Relaxed point defects in Si7Ge (P21)

Each is one defect in a periodic cell, named by the atoms that it adds and removes. Nearby atoms may have rearranged, and its site needn't be the most stable one. Unless it was free, the lattice is the bulk crystal's, which may come from another functional.

One Ge vacancy (Ge11Si84, charge +2), loosely relaxed in r2SCAN+rVV10:
95
Lattice="8.7137 -5.3714 -0.0011 8.7137 5.3714 -0.0011 -1.7443 0 21.0422" pbc="T T T"
Si 7.421 -1.021 0.432
Si 3.045 0.322 0.434
Si 7.397 4.323 0.447
Si 11.756 0.3 0.465
Si 13.533 1.642 1.247
Si 9.136 -2.395 1.286
Si 4.771 1.65 1.35
Si 9.144 2.976 1.303
Si 2.171 -1.038 2.121
Si 10.881 -1.083 2.172
Si 6.534 0.326 2.17
Si 15.227 0.29 2.167
Si 3.918 -2.375 2.931
Si 8.266 -3.76 3.01
Si 12.592 -2.408 3.126
Si 8.304 1.618 3.062
Si 5.622 -1.039 3.849
Si 14.361 -1.055 3.915
Si 10.012 0.204 3.922
Si 1.339 0.3 3.851
Si 11.808 1.586 4.588
Si 7.307 -2.417 4.686
Si 7.417 3.031 4.759
Si 2.989 1.619 4.918
Si 9.078 -1.217 5.621
Si 13.384 0.207 5.645
Si 4.835 0.306 5.634
Si 9.231 4.331 5.569
Si 10.938 2.881 6.3
Ge 6.537 -3.794 6.508
Ge 6.61 1.661 6.528
Si 10.538 -2.743 6.791
Si 8.577 -4.895 7.225
Si 3.854 -1.114 7.189
Si 11.922 -0.685 7.318
Si 8.342 0.206 7.29
Ge 10.429 1.182 7.909
Ge 6.02 -2.66 8.672
Ge 6.19 2.759 8.664
Si 7.769 4.626 9.123
Si 12.867 -1.555 9.245
Si 7.561 -0.868 9.179
Si 3.968 -1.557 9.403
Si 11.028 -2.86 9.744
Si 10.96 2.371 9.938
Si 6.531 -4.453 10.27
Si 6.548 0.965 10.271
Si 9.138 -1.781 10.653
Si 9.137 3.597 10.737
Si 13.415 -0.262 11.092
Si 4.691 -0.18 11.112
Si 2.859 1.147 11.63
Si 11.641 1.087 11.749
Si 8.069 -3.56 11.811
Si 8.066 1.791 11.852
Ge 0.894 0.004 12.3
Ge 9.622 -0.021 12.286
Ge 5.22 -1.4 13.125
Ge 13.954 -1.407 13.133
Si 3.601 2.196 13.629
Si 7.306 -2.44 13.707
Si 12.341 2.172 13.687
Si 7.314 2.931 13.744
Ge 9.098 -1.028 14.476
Ge 9.111 4.357 14.492
Si 4.77 0.394 14.655
Si 13.522 0.382 14.685
Si 10.926 -2.326 15.351
Si 10.928 3.05 15.371
Si 6.597 -3.746 15.497
Si 6.562 1.631 15.514
Si 3.865 -0.947 16.349
Si -0.381 0.337 16.333
Si 8.32 0.331 16.308
Si 12.585 -0.961 16.359
Si 5.653 -2.321 17.131
Si 1.366 1.686 17.115
Si 10.062 1.684 17.117
Si 5.64 3.041 17.17
Si 7.414 -1.021 18.012
Si 7.421 4.342 18.026
Si 3.048 0.364 18.084
Si 11.746 0.358 18.085
Si 4.818 -3.687 18.871
Si 9.152 -2.362 18.856
Si 4.801 1.686 18.92
Si 9.163 3.005 18.873
Si 6.546 0.331 19.747
Si 2.175 -1.017 19.759
Si 10.868 -1.027 19.772
Si 15.245 0.315 19.75
Si 8.285 -3.723 20.586
Si 3.934 -2.35 20.594
Si 8.298 1.646 20.61
Si 3.891 3.011 20.649

One Ge vacancy (Ge11Si84, charge -2), loosely relaxed in r2SCAN+rVV10:
95
Lattice="8.7137 -5.3714 -0.0011 8.7137 5.3714 -0.0011 -1.7443 0 21.0422" pbc="T T T"
Si 7.419 4.354 0.44
Si 7.408 -1.027 0.452
Si 3.053 0.328 0.458
Si 11.774 0.331 0.453
Si 9.157 -2.37 1.299
Si 4.819 1.662 1.287
Si 13.546 1.668 1.282
Si 9.161 3.01 1.299
Si 2.176 -1.013 2.183
Si 10.887 -1.017 2.162
Si 6.537 0.313 2.192
Si 15.264 0.315 2.184
Si 8.301 -3.73 3.042
Si 3.957 -2.336 2.984
Si 12.647 -2.347 2.983
Si 8.282 1.653 3.022
Si 14.373 -1.039 3.907
Si 1.344 0.317 3.947
Si 10.04 0.329 3.892
Si 5.64 -0.995 3.962
Si 7.387 -2.363 4.732
Si 3.142 1.685 4.728
Si 11.832 1.676 4.678
Si 7.341 2.932 4.75
Si 9.127 -1.064 5.57
Si 9.087 4.238 5.562
Si 13.485 0.295 5.656
Si 4.861 0.397 5.741
Si 10.902 -2.354 6.402
Si 10.901 2.978 6.376
Ge 6.573 -3.734 6.538
Ge 6.535 1.888 6.823
Si 3.346 -0.555 7.316
Si 8.369 0.287 7.306
Si 8.298 -5.212 7.351
Si 12.287 -0.726 7.441
Ge 10.561 1.11 7.928
Ge 1.724 1.199 7.942
Ge 6.023 -2.681 8.717
Si 7.206 4.411 9.126
Si 7.548 -0.842 9.175
Si 13.469 -1.842 9.305
Si 3.974 -1.619 9.286
Si 11.251 -2.935 9.887
Si 10.895 2.412 9.916
Si 6.252 1.011 10.134
Si 6.486 -4.407 10.327
Si 9.219 -1.786 10.616
Si 8.905 3.524 10.588
Si 4.645 -0.34 11.106
Si 13.348 -0.262 11.08
Si 2.87 1.018 11.727
Si 11.552 1.097 11.739
Si 7.872 1.719 11.74
Si 8.107 -3.561 11.772
Ge 0.818 -0.088 12.182
Ge 9.514 -0.004 12.235
Ge 5.22 -1.475 13.138
Ge 13.903 -1.425 13.122
Si 7.326 -2.482 13.696
Si 3.603 2.107 13.668
Si 12.328 2.117 13.694
Si 7.268 2.873 13.682
Ge 9.08 4.305 14.419
Ge 9.092 -1.029 14.453
Si 4.804 0.335 14.678
Si 13.513 0.342 14.694
Si 10.925 -2.339 15.344
Si 10.914 3.028 15.354
Si 6.6 -3.778 15.486
Si 6.58 1.599 15.499
Si -0.372 0.292 16.291
Si 8.334 0.315 16.313
Si 3.86 -0.983 16.356
Si 12.578 -0.985 16.365
Si 5.66 -2.349 17.128
Si 1.356 1.666 17.101
Si 10.07 1.674 17.113
Si 5.656 3.02 17.146
Si 7.418 -1.031 18.019
Si 7.425 4.336 18.01
Si 3.052 0.352 18.081
Si 11.762 0.351 18.081
Si 4.825 -3.693 18.879
Si 9.166 -2.373 18.853
Si 4.822 1.677 18.895
Si 9.169 3.001 18.86
Si 6.557 -5.048 19.743
Si 2.167 -1.018 19.774
Si 10.882 -1.02 19.77
Si 6.554 0.322 19.761
Si 8.299 -3.709 20.602
Si 3.939 -2.355 20.596
Si 8.302 1.668 20.607
Si 3.937 3.019 20.609

One Ge vacancy (Ge11Si84, charge -4), loosely relaxed in r2SCAN+rVV10:
95
Lattice="8.7137 -5.3714 -0.0011 8.7137 5.3714 -0.0011 -1.7443 0 21.0422" pbc="T T T"
Si 7.407 -1.024 0.452
Si 3.053 0.332 0.453
Si 11.77 0.338 0.453
Si 7.413 4.355 0.451
Si 9.159 -2.361 1.301
Si 4.822 1.663 1.284
Si 13.54 1.671 1.289
Si 9.156 3.014 1.309
Si 2.181 -1.007 2.182
Si 10.89 -1.009 2.167
Si 6.54 0.318 2.192
Si 15.259 0.322 2.197
Si 8.3 -3.718 3.042
Si 3.958 -2.331 2.99
Si 12.655 -2.338 2.978
Si 8.277 1.663 3.039
Si 14.364 -1.023 3.931
Si 1.344 0.336 3.933
Si 10.042 0.339 3.905
Si 5.642 -0.997 3.955
Si 7.388 -2.356 4.739
Si 3.135 1.701 4.715
Si 11.831 1.69 4.695
Si 7.333 2.944 4.775
Si 9.124 -1.051 5.588
Si 9.08 4.268 5.552
Si 13.463 0.301 5.69
Si 4.85 0.406 5.718
Si 10.918 -2.33 6.398
Si 10.879 3.011 6.376
Ge 6.586 -3.743 6.545
Ge 6.482 1.901 6.846
Si 3.349 -0.543 7.315
Si 8.335 0.295 7.326
Si 8.342 -5.191 7.367
Si 12.254 -0.697 7.498
Ge 1.748 1.229 7.934
Ge 10.526 1.154 7.912
Ge 6.041 -2.7 8.734
Si 7.292 4.363 9.103
Si 7.546 -0.846 9.214
Si 4.809 3.412 9.207
Si 3.997 -1.615 9.285
Si 11.249 -2.869 9.867
Si 10.924 2.403 9.924
Si 6.307 1.058 10.135
Si 6.502 -4.475 10.304
Si 9.204 -1.816 10.646
Si 8.958 3.528 10.611
Si 13.359 -0.363 11.008
Si 4.677 -0.299 11.087
Si 11.595 1.035 11.703
Si 2.879 1.054 11.698
Si 8.085 -3.592 11.781
Si 7.914 1.72 11.76
Ge 0.848 -0.079 12.199
Ge 9.537 -0.024 12.24
Ge 5.211 -1.476 13.118
Ge 13.909 -1.442 13.106
Si 7.316 -2.495 13.697
Si 3.601 2.109 13.662
Si 12.317 2.109 13.662
Si 7.278 2.877 13.688
Ge 9.082 4.314 14.436
Ge 9.088 -1.042 14.454
Si 4.79 0.327 14.67
Si 13.505 0.336 14.675
Si 10.914 -2.351 15.342
Si 10.905 3.01 15.344
Si 6.583 -3.784 15.491
Si 6.567 1.594 15.493
Si 3.848 -0.997 16.348
Si -0.389 0.293 16.31
Si 8.317 0.305 16.31
Si 12.567 -0.987 16.353
Si 5.646 -2.357 17.131
Si 1.344 1.666 17.107
Si 10.05 1.671 17.113
Si 5.646 3.021 17.14
Si 7.409 -1.04 18.018
Si 7.41 4.334 18.022
Si 3.045 0.347 18.075
Si 11.749 0.348 18.076
Si 4.806 -3.696 18.882
Si 9.162 -2.371 18.858
Si 4.816 1.675 18.889
Si 9.156 3.001 18.864
Si 2.161 -1.023 19.769
Si 10.881 -1.025 19.773
Si 6.55 0.325 19.758
Si 15.255 0.326 19.75
Si 8.29 -3.711 20.604
Si 3.932 -2.35 20.603
Si 8.292 1.669 20.613
Si 3.938 3.021 20.608

One Ge vacancy (Ge11Si84, charge +1, atomic moments summing to 0.4 μB), loosely relaxed in r2SCAN+rVV10:
95
Lattice="8.7137 -5.3714 -0.0011 8.7137 5.3714 -0.0011 -1.7443 0 21.0422" pbc="T T T"
Si 7.413 -1.023 0.434
Si 3.041 0.321 0.434
Si 7.39 4.321 0.447
Si 11.755 0.301 0.464
Si 13.529 1.642 1.25
Si 9.136 -2.395 1.283
Si 9.137 2.975 1.301
Si 4.764 1.649 1.35
Si 2.16 -1.039 2.121
Si 10.874 -1.08 2.173
Si 6.528 0.322 2.165
Si 15.223 0.286 2.171
Si 3.907 -2.377 2.932
Si 8.258 -3.758 3.01
Si 12.586 -2.409 3.125
Si 8.286 1.62 3.056
Si 5.606 -1.035 3.848
Si 14.347 -1.058 3.923
Si 10.002 0.212 3.914
Si 1.331 0.297 3.853
Si 11.798 1.588 4.597
Si 7.294 -2.408 4.681
Si 7.417 3.029 4.753
Si 2.97 1.622 4.916
Si 9.073 -1.22 5.603
Si 4.824 0.311 5.634
Si 9.204 4.339 5.576
Si 13.377 0.21 5.659
Si 10.924 2.889 6.303
Ge 6.526 -3.798 6.5
Ge 6.607 1.658 6.525
Si 10.512 -2.741 6.78
Si 8.611 -4.835 7.208
Si 3.854 -1.118 7.188
Si 11.916 -0.702 7.333
Si 8.343 0.2 7.282
Ge 10.433 1.179 7.909
Ge 6.022 -2.659 8.669
Ge 6.202 2.775 8.66
Si 7.785 4.65 9.101
Si 7.577 -0.876 9.18
Si 12.864 -1.566 9.259
Si 3.971 -1.547 9.405
Si 11.041 -2.911 9.722
Si 10.963 2.378 9.938
Si 6.535 -4.451 10.27
Si 6.561 0.967 10.261
Si 9.171 -1.794 10.645
Si 9.139 3.61 10.729
Si 13.42 -0.263 11.095
Si 4.697 -0.168 11.115
Si 2.873 1.166 11.65
Si 11.646 1.092 11.75
Si 8.081 -3.559 11.807
Si 8.074 1.795 11.845
Ge 0.908 0.005 12.301
Ge 9.625 -0.025 12.273
Ge 5.226 -1.397 13.126
Ge 13.953 -1.408 13.14
Si 3.611 2.189 13.646
Si 7.311 -2.443 13.706
Si 12.346 2.173 13.689
Si 7.316 2.924 13.742
Ge 9.104 -1.026 14.469
Ge 9.11 4.354 14.492
Si 4.782 0.393 14.666
Si 13.524 0.38 14.69
Si 10.93 -2.322 15.357
Si 10.932 3.049 15.371
Si 6.601 -3.747 15.5
Si 6.573 1.625 15.519
Si -0.377 0.331 16.334
Si 8.328 0.329 16.31
Si 3.87 -0.951 16.354
Si 12.583 -0.959 16.364
Si 5.656 -2.327 17.134
Si 1.364 1.686 17.117
Si 10.067 1.681 17.119
Si 5.641 3.039 17.171
Si 7.417 -1.024 18.013
Si 7.417 4.339 18.029
Si 3.048 0.361 18.085
Si 11.753 0.358 18.09
Si 4.82 -3.69 18.877
Si 9.156 -2.364 18.857
Si 4.799 1.684 18.921
Si 9.163 3.001 18.872
Si 6.544 0.325 19.745
Si 2.171 -1.02 19.762
Si 10.867 -1.025 19.774
Si 15.249 0.311 19.754
Si 8.282 -3.722 20.588
Si 3.935 -2.354 20.592
Si 8.29 1.644 20.611
Si 3.888 3.008 20.65

One Ge vacancy (Ge11Si84, charge -1, atomic moments summing to 0.4 μB), loosely relaxed in r2SCAN+rVV10:
95
Lattice="8.7137 -5.3714 -0.0011 8.7137 5.3714 -0.0011 -1.7443 0 21.0422" pbc="T T T"
Si 11.766 0.328 0.446
Si 7.41 4.352 0.437
Si 7.402 -1.021 0.452
Si 3.042 0.332 0.456
Si 9.144 -2.372 1.296
Si 4.809 1.661 1.285
Si 13.539 1.661 1.279
Si 9.144 3.011 1.311
Si 10.877 -1.02 2.149
Si 2.162 -1.009 2.179
Si 6.528 0.317 2.194
Si 15.252 0.301 2.186
Si 8.286 -3.739 3.035
Si 12.629 -2.353 2.979
Si 3.942 -2.333 2.968
Si 8.261 1.657 3.047
Si 14.348 -1.051 3.917
Si 5.632 -1.007 3.949
Si 1.323 0.312 3.946
Si 10.031 0.327 3.873
Si 7.371 -2.379 4.724
Si 3.125 1.677 4.721
Si 11.809 1.689 4.66
Si 7.31 2.932 4.8
Si 9.134 -1.095 5.524
Si 13.462 0.319 5.63
Si 9.063 4.245 5.577
Si 4.805 0.346 5.736
Si 10.886 -2.373 6.398
Si 10.87 2.972 6.366
Ge 6.557 -3.743 6.536
Ge 6.557 1.692 6.813
Si 3.314 -0.576 7.323
Si 8.406 0.194 7.302
Si 8.256 -5.233 7.373
Si 12.21 -0.659 7.381
Ge 10.536 1.13 7.924
Ge 1.714 1.188 7.956
Ge 6.029 -2.702 8.713
Si 7.648 -0.963 9.165
Si 7.156 4.423 9.19
Si 3.986 -1.626 9.278
Si 13.344 -1.596 9.276
Si 11.31 -2.95 9.877
Si 10.892 2.424 9.91
Si 6.419 0.872 10.082
Si 6.502 -4.37 10.369
Si 9.308 -1.803 10.642
Si 8.905 3.523 10.6
Si 4.692 -0.333 11.071
Si 13.342 -0.165 11.133
Si 2.925 1.019 11.721
Si 7.91 1.707 11.743
Si 8.162 -3.556 11.789
Si 11.537 1.158 11.768
Ge 0.861 -0.092 12.178
Ge 9.546 -0.009 12.26
Ge 5.245 -1.453 13.13
Ge 13.901 -1.42 13.118
Si 7.346 -2.471 13.699
Si 3.613 2.114 13.672
Si 12.339 2.153 13.71
Si 7.269 2.876 13.669
Ge 9.088 4.303 14.411
Ge 9.102 -1.024 14.47
Si 4.815 0.345 14.682
Si 13.517 0.354 14.69
Si 10.933 -2.336 15.348
Si 10.918 3.042 15.367
Si 6.609 -3.772 15.483
Si 6.586 1.613 15.5
Si -0.367 0.295 16.287
Si 8.338 0.33 16.316
Si 3.867 -0.972 16.36
Si 12.584 -0.976 16.363
Si 5.665 -2.343 17.126
Si 1.36 1.669 17.101
Si 10.072 1.682 17.124
Si 5.657 3.029 17.148
Si 7.419 -1.023 18.017
Si 7.425 4.341 18.009
Si 3.051 0.355 18.087
Si 11.764 0.356 18.081
Si 9.163 -2.369 18.849
Si 4.827 -3.689 18.876
Si 4.819 1.682 18.895
Si 9.163 3.007 18.868
Si 6.554 -5.045 19.743
Si 2.164 -1.018 19.778
Si 10.879 -1.019 19.764
Si 6.55 0.326 19.76
Si 8.292 -3.704 20.598
Si 3.937 -2.355 20.598
Si 8.293 1.669 20.615
Si 3.929 3.02 20.608

One Ge vacancy (Ge11Si84, charge -3, atomic moments summing to 0.4 μB), loosely relaxed in r2SCAN+rVV10:
95
Lattice="8.7137 -5.3714 -0.0011 8.7137 5.3714 -0.0011 -1.7443 0 21.0422" pbc="T T T"
Si 7.417 4.353 0.446
Si 7.408 -1.026 0.453
Si 3.053 0.328 0.457
Si 11.773 0.332 0.456
Si 9.158 -2.367 1.301
Si 4.821 1.662 1.286
Si 13.544 1.668 1.287
Si 9.16 3.009 1.304
Si 2.179 -1.012 2.184
Si 10.889 -1.016 2.167
Si 6.541 0.315 2.193
Si 15.262 0.315 2.191
Si 8.3 -3.726 3.044
Si 3.958 -2.336 2.988
Si 12.653 -2.345 2.982
Si 8.283 1.657 3.031
Si 14.37 -1.033 3.922
Si 1.344 0.325 3.941
Si 10.042 0.33 3.901
Si 5.641 -0.997 3.958
Si 7.387 -2.361 4.737
Si 3.14 1.69 4.723
Si 11.831 1.683 4.689
Si 7.34 2.935 4.764
Si 9.126 -1.062 5.58
Si 9.082 4.255 5.56
Si 13.476 0.299 5.674
Si 4.858 0.4 5.731
Si 10.915 -2.341 6.4
Si 10.889 2.998 6.377
Ge 6.585 -3.743 6.544
Ge 6.51 1.892 6.837
Si 3.347 -0.546 7.317
Si 8.35 0.286 7.316
Si 8.326 -5.203 7.369
Si 12.263 -0.701 7.468
Ge 10.538 1.136 7.917
Ge 1.739 1.219 7.938
Ge 6.034 -2.694 8.727
Si 7.244 4.374 9.109
Si 13.47 -1.89 9.249
Si 7.547 -0.848 9.197
Si 3.987 -1.616 9.285
Si 11.237 -2.893 9.878
Si 10.909 2.41 9.918
Si 6.289 1.036 10.126
Si 6.497 -4.45 10.31
Si 9.203 -1.803 10.638
Si 8.931 3.528 10.597
Si 13.351 -0.309 11.041
Si 4.666 -0.312 11.091
Si 2.874 1.039 11.705
Si 11.575 1.07 11.721
Si 7.895 1.72 11.747
Si 8.089 -3.578 11.777
Ge 0.831 -0.081 12.189
Ge 9.528 -0.012 12.237
Ge 5.214 -1.473 13.124
Ge 13.905 -1.429 13.112
Si 7.317 -2.489 13.697
Si 3.603 2.109 13.66
Si 12.32 2.116 13.68
Si 7.272 2.876 13.681
Ge 9.078 4.312 14.426
Ge 9.089 -1.036 14.451
Si 4.797 0.333 14.672
Si 13.507 0.341 14.686
Si 10.921 -2.346 15.341
Si 10.907 3.021 15.35
Si 6.591 -3.779 15.49
Si 6.574 1.598 15.494
Si -0.38 0.294 16.301
Si 8.326 0.31 16.309
Si 3.854 -0.989 16.35
Si 12.573 -0.986 16.359
Si 5.654 -2.352 17.13
Si 1.352 1.667 17.103
Si 10.061 1.673 17.114
Si 5.652 3.02 17.143
Si 7.415 -1.034 18.018
Si 7.418 4.336 18.016
Si 3.049 0.348 18.078
Si 11.757 0.35 18.079
Si 4.818 -3.694 18.881
Si 9.165 -2.373 18.855
Si 4.819 1.676 18.892
Si 9.163 3.001 18.862
Si 6.551 -5.048 19.749
Si 2.166 -1.02 19.772
Si 10.881 -1.021 19.772
Si 6.553 0.322 19.76
Si 8.296 -3.709 20.604
Si 3.936 -2.355 20.6
Si 8.299 1.667 20.61
Si 3.937 3.018 20.609

One Si vacancy (Ge12Si83, charge +2), loosely relaxed in r2SCAN+rVV10:
95
Lattice="8.7137 -5.3714 -0.0011 8.7137 5.3714 -0.0011 -1.7443 0 21.0422" pbc="T T T"
Si 7.396 -0.997 0.434
Si 3.051 0.352 0.44
Si 11.788 0.395 0.422
Si 7.425 4.414 0.52
Si 9.129 -2.323 1.298
Si 4.798 1.684 1.289
Si 13.543 1.705 1.291
Si 9.198 3.039 1.295
Si 10.881 -0.991 2.115
Si 2.18 -0.955 2.182
Si 6.51 0.326 2.168
Si 15.261 0.421 2.27
Si 3.974 -2.279 2.963
Si 12.622 -2.303 2.96
Si 8.226 1.673 3.01
Si 8.293 -3.546 3.14
Si 10.126 0.508 3.717
Si 14.32 -0.998 3.922
Si 1.273 0.38 3.895
Si 5.646 -0.923 4.002
Si 2.951 1.829 4.688
Si 11.842 1.773 4.699
Si 7.332 2.995 4.713
Si 7.507 -2.144 5.006
Si 9.059 4.304 5.503
Si 13.458 0.36 5.644
Si 4.648 0.44 5.68
Si 10.816 3.055 6.346
Si 10.616 -2.207 6.363
Ge 6.625 1.52 6.482
Ge 6.581 -3.717 6.606
Si 8.403 -0.184 7.044
Si 8.338 -5.19 7.309
Si 3.281 -0.531 7.346
Si 12.018 -0.508 7.311
Ge 10.356 1.194 7.81
Ge 1.673 1.261 7.902
Ge 6.136 2.573 8.677
Ge 6.02 -2.782 8.78
Si 7.638 -1.034 9.13
Si 12.78 -1.69 9.198
Si 7.62 4.404 9.193
Si 3.989 -1.661 9.267
Si 11.015 -3.01 9.934
Si 10.937 2.316 9.906
Si 6.575 0.795 10.237
Si 15.242 0.811 10.326
Si 9.152 -1.866 10.729
Si 9.13 3.509 10.744
Si 4.697 -0.356 11.075
Si 13.377 -0.37 11.065
Si 2.948 1.031 11.741
Si 11.618 1.016 11.723
Si 8.049 1.699 11.843
Si 8.078 -3.667 11.851
Ge 0.925 -0.085 12.303
Ge 9.604 -0.088 12.304
Ge 5.246 -1.479 13.133
Ge 5.228 3.888 13.133
Si 7.325 -2.514 13.735
Si 3.634 2.101 13.7
Si 12.349 2.112 13.667
Si 7.313 2.86 13.729
Ge 9.109 -1.082 14.498
Ge 9.113 4.291 14.495
Si 4.828 0.314 14.69
Si 13.528 0.33 14.67
Si 10.941 -2.371 15.376
Si 10.951 3.005 15.368
Si 6.594 -3.797 15.522
Si 6.594 1.583 15.528
Si -0.364 0.298 16.333
Si 8.352 0.3 16.326
Si 3.881 -0.991 16.379
Si 12.591 -0.993 16.356
Si 1.363 1.664 17.143
Si 10.088 1.656 17.122
Si 5.674 -2.358 17.161
Si 5.665 3.027 17.153
Si 7.426 -1.029 18.035
Si 7.422 4.335 18.037
Si 11.782 0.344 18.083
Si 3.067 0.363 18.101
Si 9.183 3.012 18.848
Si 4.823 -3.702 18.903
Si 9.174 -2.358 18.883
Si 4.826 1.713 18.916
Si 6.566 -5.044 19.773
Si 2.168 -1.012 19.774
Si 10.896 -1.011 19.783
Si 6.55 0.347 19.753
Si 8.286 -3.69 20.622
Si 3.94 -2.337 20.593
Si 8.294 1.689 20.596
Si 3.954 3.06 20.653

One Si vacancy (Ge12Si83, charge -2), relaxed in r2SCAN+rVV10:
95
Lattice="8.7137 -5.3714 -0.0011 8.7137 5.3714 -0.0011 -1.7443 0 21.0422" pbc="T T T"
Si 7.362 -0.973 0.481
Si 3.021 0.372 0.47
Si 11.701 0.371 0.531
Si 7.379 4.438 0.522
Si 4.76 1.717 1.331
Si 13.479 1.719 1.31
Si 9.118 3.06 1.318
Si 9.103 -2.295 1.368
Si 2.111 -0.936 2.193
Si 6.481 0.362 2.227
Si 10.767 -0.91 2.301
Si 15.211 0.437 2.277
Si 3.863 -2.293 2.993
Si 12.547 -2.274 3.003
Si 8.264 1.681 3.034
Si 8.213 -3.534 3.189
Si 14.28 -0.989 3.936
Si 1.248 0.418 3.937
Si 5.524 -0.96 3.965
Si 9.863 0.336 4.163
Si 11.742 1.72 4.689
Si 7.311 3.015 4.704
Si 2.929 1.865 4.77
Si 7.329 -2.113 4.972
Si 9.072 4.285 5.528
Si 13.41 0.352 5.665
Si 4.646 0.46 5.659
Si 8.625 -0.579 6.391
Ge 6.757 1.384 6.394
Si 10.831 3.016 6.398
Si 10.618 -2.153 6.463
Ge 6.521 -3.746 6.554
Si 8.353 -5.15 7.296
Si 3.312 -0.542 7.341
Si 12.059 -0.524 7.376
Ge 10.301 1.115 7.839
Ge 1.728 1.261 7.898
Ge 6.212 2.52 8.578
Ge 6.09 -2.789 8.766
Si 7.788 -1.047 8.849
Si 12.873 -1.724 9.205
Si 7.659 4.377 9.155
Si 4.069 -1.652 9.26
Si 11.073 -3.016 9.937
Si 11.026 2.313 9.853
Si 6.706 0.726 10.11
Si 15.282 0.782 10.305
Si 9.167 -1.857 10.626
Si 9.208 3.506 10.702
Si 4.794 -0.319 11.032
Si 13.431 -0.401 11.073
Si 3.018 1.043 11.738
Si 11.668 1.013 11.694
Si 8.126 -3.657 11.805
Si 8.095 1.703 11.775
Ge 9.637 -0.094 12.241
Ge 0.977 -0.08 12.269
Ge 5.273 -1.46 13.11
Ge 5.252 3.897 13.156
Si 7.352 -2.518 13.705
Si 3.66 2.109 13.717
Si 12.375 2.112 13.653
Si 7.34 2.842 13.692
Ge 9.128 -1.061 14.464
Ge 9.127 4.301 14.468
Si 4.85 0.323 14.695
Si 13.547 0.339 14.693
Si 10.948 -2.352 15.382
Si 10.965 3.011 15.357
Si 6.613 -3.771 15.518
Si 6.616 1.601 15.525
Si -0.359 0.303 16.33
Si 8.36 0.306 16.328
Si 3.885 -0.974 16.378
Si 12.587 -0.967 16.384
Si 10.087 1.68 17.128
Si 5.672 -2.34 17.164
Si 1.357 1.686 17.151
Si 5.666 3.04 17.167
Si 7.418 -1.006 18.05
Si 3.057 0.372 18.106
Si 11.76 0.359 18.123
Si 7.417 4.366 18.053
Si 4.81 -3.665 18.916
Si 9.152 -2.346 18.905
Si 4.808 1.728 18.934
Si 9.164 3.021 18.871
Si 6.535 -5.012 19.795
Si 2.148 -0.986 19.792
Si 10.843 -0.979 19.836
Si 6.534 0.36 19.786
Si 3.908 -2.322 20.628
Si 8.274 1.717 20.628
Si 8.258 -3.654 20.664
Si 3.908 3.078 20.668

One Si vacancy (Ge12Si83, charge -4), loosely relaxed in r2SCAN+rVV10:
95
Lattice="8.7137 -5.3714 -0.0011 8.7137 5.3714 -0.0011 -1.7443 0 21.0422" pbc="T T T"
Si 7.368 -0.99 0.484
Si 11.713 0.346 0.499
Si 3.017 0.352 0.486
Si 7.372 4.389 0.508
Si 4.773 1.692 1.326
Si 13.473 1.69 1.319
Si 9.111 3.023 1.336
Si 9.112 -2.325 1.354
Si 2.113 -0.98 2.204
Si 6.483 0.334 2.237
Si 10.803 -0.943 2.255
Si 15.196 0.371 2.256
Si 3.855 -2.336 3.027
Si 12.574 -2.303 3
Si 8.214 -3.634 3.121
Si 8.247 1.66 3.068
Si 1.26 0.378 3.938
Si 5.541 -1.001 3.971
Si 14.284 -1.006 3.97
Si 9.897 0.282 4.091
Si 11.722 1.694 4.745
Si 3.011 1.773 4.745
Si 7.345 -2.248 4.843
Si 7.286 2.975 4.762
Si 9.064 4.265 5.543
Si 13.395 0.337 5.722
Si 4.717 0.431 5.681
Si 8.795 -0.787 6.03
Si 10.709 -2.236 6.373
Ge 6.841 1.326 6.517
Si 10.792 2.985 6.47
Ge 6.529 -3.739 6.569
Si 8.352 -5.156 7.311
Si 3.323 -0.545 7.337
Si 11.965 -0.514 7.409
Ge 1.735 1.263 7.896
Ge 10.135 1.116 7.963
Ge 6.103 2.585 8.613
Ge 6.197 -2.664 8.761
Si 7.909 -0.85 8.768
Si 7.623 4.39 9.178
Si 4.123 -1.606 9.268
Si 12.807 -1.65 9.271
Si 11.085 2.368 9.856
Si 11.018 -2.971 9.955
Si 6.704 0.793 10.134
Si 6.56 -4.533 10.289
Si 9.101 -1.802 10.623
Si 9.224 3.537 10.692
Si 4.809 -0.26 11.043
Si 13.408 -0.3 11.085
Si 2.997 1.063 11.731
Si 11.661 1.097 11.731
Si 8.104 -3.625 11.813
Si 8.103 1.743 11.775
Ge 9.642 -0.059 12.239
Ge 0.951 -0.053 12.268
Ge 5.259 -1.43 13.115
Ge 13.958 -1.441 13.133
Si 7.34 -2.491 13.712
Si 3.651 2.133 13.702
Si 12.361 2.145 13.686
Si 7.335 2.87 13.685
Ge 9.123 -1.037 14.46
Ge 9.117 4.323 14.468
Si 4.834 0.345 14.698
Si 13.545 0.36 14.69
Si 10.942 -2.339 15.375
Si 10.952 3.035 15.379
Si 6.605 -3.753 15.523
Si 6.612 1.616 15.513
Si -0.37 0.312 16.33
Si 8.35 0.314 16.333
Si 3.881 -0.961 16.386
Si 12.591 -0.959 16.372
Si 1.354 1.691 17.142
Si 10.075 1.687 17.139
Si 5.662 -2.335 17.175
Si 5.662 3.041 17.16
Si 7.416 -1.005 18.056
Si 3.044 0.373 18.11
Si 11.76 0.359 18.107
Si 7.413 4.364 18.053
Si 4.805 -3.671 18.926
Si 9.152 -2.351 18.898
Si 4.803 1.715 18.921
Si 9.155 3.017 18.888
Si 6.53 -5.026 19.8
Si 2.148 -0.993 19.801
Si 10.855 -0.99 19.811
Si 6.525 0.348 19.787
Si 3.899 -2.334 20.643
Si 8.266 1.694 20.633
Si 8.264 -3.67 20.655
Si 3.909 3.049 20.652
